Relaxed surfaces of YbAu3 (Pmmn)

Miller indices refer to the conventional cell with roughly a = 4.9 Å, b = 5.9 Å, c = 5.1 Å. A slab's termination, or an adsorbate's site, needn't be the most stable one. Unless it was free, the lattice is the bulk crystal's, which may come from another functional.

A (021) slab with O added as an adsorbate (18 Au, 1 O and 6 Yb atoms), relaxed in RPBE with the first 12 atoms held:
25
Lattice="5.0537 0 0 0 12.326 0 0 0 21.613" pbc="T T F"
Au 3.79 1.488 6.496
Au 3.79 4.611 6.465
Yb 3.79 7.759 6.488
Au 3.79 10.872 6.569
Au 1.263 12.315 6.822
Au 1.263 6.217 7.131
Yb 1.263 3.058 7.246
Au 1.263 9.381 7.271
Au 3.79 6.135 9.08
Au 3.79 9.209 9.132
Yb 3.79 0.073 9.164
Au 3.79 3.143 9.195
Au 1.263 4.655 9.857
Yb 1.261 7.721 10.003
Au 1.271 1.596 10.135
Au 1.261 10.933 10.177
Au 3.801 10.426 11.69
Au 3.821 1.842 11.76
Yb 3.788 4.859 11.838
Au 1.257 3.333 12.571
Au 1.259 9.163 12.599
Au 3.785 7.722 12.661
Au 1.262 6.294 12.783
Yb 1.372 0.046 12.862
O 3.625 0.044 13.077

A (021) slab with O added as an adsorbate (18 Au, 1 O and 6 Yb atoms), relaxed in RPBE with the first 12 atoms held:
25
Lattice="5.0537 0 0 0 12.326 0 0 0 21.613" pbc="T T F"
Au 3.79 1.488 6.496
Au 3.79 4.611 6.465
Yb 3.79 7.759 6.488
Au 3.79 10.872 6.569
Au 1.263 12.315 6.822
Au 1.263 6.217 7.131
Yb 1.263 3.058 7.246
Au 1.263 9.381 7.271
Au 3.79 6.135 9.08
Au 3.79 9.209 9.132
Yb 3.79 0.073 9.164
Au 3.79 3.143 9.195
Au 1.263 4.574 9.941
Yb 1.263 7.678 9.919
Au 1.263 1.648 10.064
Au 1.263 10.962 10.1
Au 3.79 1.515 11.7
Yb 3.79 4.802 11.9
Au 3.79 10.859 11.919
Au 3.79 7.919 12.016
Au 1.263 9.294 12.444
Au 1.263 6.464 12.702
Yb 1.263 0.292 12.9
Au 1.263 3.827 13.251
O 1.263 1.981 14.05

A (021) slab (18 Au and 6 Yb atoms), relaxed in RPBE with the first 12 atoms held:
24
Lattice="5.0537 0 0 0 12.326 0 0 0 21.613" pbc="T T F"
Au 3.79 1.488 6.496
Au 3.79 4.611 6.465
Yb 3.79 7.759 6.488
Au 3.79 10.872 6.569
Au 1.263 12.315 6.822
Au 1.263 6.217 7.131
Yb 1.263 3.058 7.246
Au 1.263 9.381 7.271
Au 3.79 6.135 9.08
Au 3.79 9.209 9.132
Yb 3.79 0.073 9.164
Au 3.79 3.143 9.195
Au 1.264 4.606 9.922
Au 1.264 1.619 10.046
Yb 1.264 7.685 9.95
Au 1.264 10.874 9.992
Au 3.794 10.697 11.84
Yb 3.791 4.706 11.877
Au 3.795 1.55 11.991
Au 3.795 7.766 12.28
Au 1.269 9.226 12.533
Yb 1.267 -0.001 12.633
Au 1.265 3.147 12.649
Au 1.266 6.287 12.619
